Relaxed structures from a DFT study of the gas-phase oxygen transfer MoI4 + N2O → MoOI4 + N2

They can include metastable forms and fragments. Learned potentials proposed many of the starting structures.

A free molecule (4 I, 1 Mo and 1 O atoms, singlet), relaxed in ωB97X-D3(BJ):
6
pbc="F F F"
Mo -0.107 0.05 0.112
I 1.165 -1.953 1.226
I -1.454 -1.755 -1.221
I -0.535 1.65 -1.917
I 2.072 1.446 0.537
O -1.14 0.563 1.262

The reactants' complex (4 I, 1 Mo, 2 N and 1 O atoms, triplet), relaxed in ωB97X-D3(BJ):
8
pbc="F F F"
Mo -1.024 -0.034 -1.003
I 1.35 0.123 -1.888
I -1.215 -1.828 0.782
I -2.464 -0.792 -2.939
I -1.921 2.204 -0.233
N 2.52 -0.728 1.867
N 1.775 0.094 1.766
O 0.978 0.961 1.649
